Relaxed structures: Ag2ZnSiTe4

One point defect at a time was put into Ag2ZnSiTe4: Zn-on-Si antisite; Ag vacancy; Te vacancy. The perfect cell has 32 atoms. Its lattice was held, and the atoms relaxed.

Ag2ZnSiTe4 (I-42m), relaxed in r2SCAN+D3(BJ):
{"group": "I-42m", "cell": {"a": 6.04, "c": 12.889}, "sites": [["Ag", "4d", 0, 0.5, 0.25], ["Si", "2b", 0, 0, 0.5], ["Te", "8i", 0.2401, 0.2401, 0.3839], ["Zn", "2a", 0, 0, 0]]}

A neutral Zn-on-Si antisite in Ag2ZnSiTe4 (I-42m), 32-atom cell, relaxed in r2SCAN:
{"group": "I-4m2", "cell": {"a": 8.605, "c": 25.894}, "sites": [["Ag", "16j", 0.2429, 0.2501, 0.1244], ["Si", "2a", 0, 0, 0], ["Si", "2c", 0, 0.5, 0.25], ["Si", "2d", 0, 0.5, 0.75], ["Te", "8i", 0, 0.2422, 0.9428], ["Te", "8i", 0, 0.2453, 0.44], ["Te", "8i", 0, 0.2551, 0.1944], ["Te", "8i", 0, 0.2644, 0.6896], ["Zn", "2b", 0, 0, 0.5], ["Zn", "4e", 0, 0, 0.2547], ["Zn", "4f", 0, 0.5, 0.006]]}

A neutral Zn-on-Si antisite in Ag2ZnSiTe4 (I-42m), 32-atom cell, relaxed in PBEsol:
{"group": "I-4m2", "cell": {"a": 8.574, "c": 25.298}, "sites": [["Ag", "16j", 0.243, 0.2501, 0.1246], ["Si", "2a", 0, 0, 0], ["Si", "2c", 0, 0.5, 0.25], ["Si", "2d", 0, 0.5, 0.75], ["Te", "8i", 0, 0.2436, 0.9417], ["Te", "8i", 0, 0.2455, 0.4395], ["Te", "8i", 0, 0.2533, 0.1936], ["Te", "8i", 0, 0.2632, 0.6883], ["Zn", "2b", 0, 0, 0.5], ["Zn", "4e", 0, 0, 0.2551], ["Zn", "4f", 0, 0.5, 0.0055]]}

A neutral Zn-on-Si antisite in Ag2ZnSiTe4 (I-42m), 32-atom cell, relaxed in r2SCAN+D3(BJ):
{"group": "I-4m2", "cell": {"a": 8.542, "c": 25.777}, "sites": [["Ag", "16j", 0.2423, 0.2498, 0.1245], ["Si", "2a", 0, 0, 0], ["Si", "2c", 0, 0.5, 0.25], ["Si", "2d", 0, 0.5, 0.75], ["Te", "8i", 0, 0.243, 0.9428], ["Te", "8i", 0, 0.2452, 0.4399], ["Te", "8i", 0, 0.2541, 0.1945], ["Te", "8i", 0, 0.2642, 0.6894], ["Zn", "2b", 0, 0, 0.5], ["Zn", "4e", 0, 0, 0.2551], ["Zn", "4f", 0, 0.5, 0.0058]]}

A neutral Ag vacancy in Ag2ZnSiTe4 (I-42m), 32-atom cell, relaxed in r2SCAN:
{"group": "I-4", "cell": {"a": 8.605, "c": 25.894}, "sites": [["Ag", "2a", 0, 0, 0], ["Ag", "2b", 0, 0, 0.5], ["Ag", "2c", 0, 0.5, 0.25], ["Ag", "4e", 0, 0, 0.2566], ["Ag", "4f", 0, 0.5, 0.0008], ["Si", "8g", 0.2473, 0.2477, 0.6264], ["Te", "8g", 0.0063, 0.7512, 0.4315], ["Te", "8g", 0.0092, 0.2457, 0.1838], ["Te", "8g", 0.0127, 0.7496, 0.9326], ["Te", "8g", 0.0171, 0.2713, 0.6869], ["Zn", "8g", 0.2403, 0.7466, 0.6281]]}

A neutral Ag vacancy in Ag2ZnSiTe4 (I-42m), 32-atom cell, relaxed in PBEsol:
{"group": "I-4", "cell": {"a": 8.574, "c": 25.298}, "sites": [["Ag", "2a", 0, 0, 0], ["Ag", "2b", 0, 0, 0.5], ["Ag", "2c", 0, 0.5, 0.25], ["Ag", "4e", 0, 0, 0.2572], ["Ag", "4f", 0, 0.5, 0.0011], ["Si", "8g", 0.247, 0.2477, 0.6268], ["Te", "8g", 0.0042, 0.7516, 0.4322], ["Te", "8g", 0.0073, 0.2449, 0.1852], ["Te", "8g", 0.0111, 0.7494, 0.9336], ["Te", "8g", 0.0168, 0.2745, 0.6893], ["Zn", "8g", 0.239, 0.7462, 0.6288]]}

A neutral Ag vacancy in Ag2ZnSiTe4 (I-42m), 32-atom cell, relaxed in r2SCAN+D3(BJ):
{"group": "I-4", "cell": {"a": 8.542, "c": 25.777}, "sites": [["Ag", "2a", 0, 0, 0], ["Ag", "2b", 0, 0, 0.5], ["Ag", "2c", 0, 0.5, 0.25], ["Ag", "4e", 0, 0, 0.257], ["Ag", "4f", 0, 0.5, 0.0013], ["Si", "8g", 0.2471, 0.2479, 0.6267], ["Te", "8g", 0.0053, 0.7519, 0.4312], ["Te", "8g", 0.0082, 0.2452, 0.184], ["Te", "8g", 0.0121, 0.7493, 0.9327], ["Te", "8g", 0.0172, 0.2736, 0.6878], ["Zn", "8g", 0.2394, 0.7458, 0.6285]]}

A neutral Te vacancy in Ag2ZnSiTe4 (I-42m), 32-atom cell, relaxed in r2SCAN:
31
Lattice="6.0849 6.0849 0 6.0849 -6.0849 0 0 6.0849 -12.947" pbc="T T T"
Zn 0.516 5.569 -12.651
Te 4.51 4.343 -11.715
Te 7.827 7.659 -11.715
Te 7.668 1.605 -11.488
Te 10.565 4.502 -11.488
Ag 3.104 5.968 -9.859
Ag 6.201 9.065 -9.859
Ag 5.961 3.08 -9.689
Ag 9.09 6.209 -9.689
Te 4.655 7.514 -8.082
Te 1.44 4.644 -7.993
Te 7.527 4.643 -7.962
Te 4.578 1.507 -7.824
Zn 9.145 3.025 -6.507
Si 6.095 -0.011 -6.412
Si 6.054 6.116 -6.441
Zn 2.953 3.132 -6.303
Te 4.652 -1.532 -4.913
Te 7.617 1.433 -4.913
Te 1.197 1.617 -4.853
Te 4.468 4.888 -4.853
Ag 2.998 0.119 -3.444
Ag 5.966 3.086 -3.444
Ag 5.233 -3.234 -2.42
Ag 9.319 0.852 -2.42
Te 7.738 -1.653 -1.698
Te 7.747 4.423 -1.704
Te 4.558 1.527 -1.591
Si 9.368 2.802 -0.551
Zn 6.184 -0.099 -0.077
Si 3.104 2.981 -0.123

A neutral Te vacancy in Ag2ZnSiTe4 (I-42m), 32-atom cell, relaxed in PBEsol:
31
Lattice="6.0627 6.0627 0 6.0627 -6.0627 0 0 6.0627 -12.649" pbc="T T T"
Zn 0.567 5.496 -12.307
Te 4.498 4.308 -11.45
Te 7.817 7.628 -11.45
Te 7.623 1.601 -11.176
Te 10.524 4.502 -11.176
Ag 3.088 5.936 -9.662
Ag 6.19 9.037 -9.662
Ag 5.932 3.077 -9.455
Ag 9.049 6.193 -9.455
Te 4.628 7.498 -7.942
Te 1.428 4.635 -7.84
Te 7.482 4.643 -7.782
Te 4.516 1.546 -7.641
Zn 9.105 3.021 -6.366
Si 6.054 0.009 -6.259
Si 6.002 6.123 -6.263
Zn 2.894 3.168 -6.114
Te 4.607 -1.519 -4.762
Te 7.582 1.456 -4.762
Te 1.148 1.656 -4.646
Te 4.406 4.915 -4.646
Ag 2.961 0.132 -3.344
Ag 5.931 3.102 -3.344
Ag 5.297 -3.304 -2.484
Ag 9.367 0.766 -2.484
Te 7.711 -1.648 -1.699
Te 7.749 4.376 -1.686
Te 4.554 1.509 -1.572
Si 9.406 2.719 -0.633
Zn 6.178 -0.116 -0.068
Si 3.094 2.969 -0.111

A neutral Te vacancy in Ag2ZnSiTe4 (I-42m), 32-atom cell, relaxed in r2SCAN+D3(BJ):
31
Lattice="6.0398 6.0398 0 6.0398 -6.0398 0 0 6.0398 -12.8887" pbc="T T T"
Zn 0.524 5.516 -12.603
Te 4.483 4.3 -11.68
Te 7.779 7.596 -11.68
Te 7.601 1.594 -11.432
Te 10.486 4.479 -11.432
Ag 3.088 5.915 -9.828
Ag 6.164 8.992 -9.828
Ag 5.903 3.065 -9.638
Ag 9.014 6.177 -9.638
Te 1.414 4.626 -7.961
Te 4.604 7.475 -8.048
Te 7.453 4.626 -7.909
Te 4.505 1.535 -7.771
Zn 9.063 3.017 -6.468
Si 6.027 0.013 -6.384
Si 5.986 6.094 -6.393
Zn 2.892 3.147 -6.248
Te 4.613 -1.513 -4.886
Te 7.553 1.426 -4.886
Te 1.163 1.63 -4.787
Te 4.41 4.877 -4.787
Ag 2.972 0.128 -3.425
Ag 5.912 3.068 -3.425
Ag 5.274 -3.294 -2.448
Ag 9.334 0.766 -2.448
Te 7.688 -1.648 -1.709
Te 7.709 4.371 -1.706
Te 4.533 1.506 -1.58
Si 9.338 2.741 -0.581
Zn 6.151 -0.111 -0.083
Si 3.084 2.956 -0.119
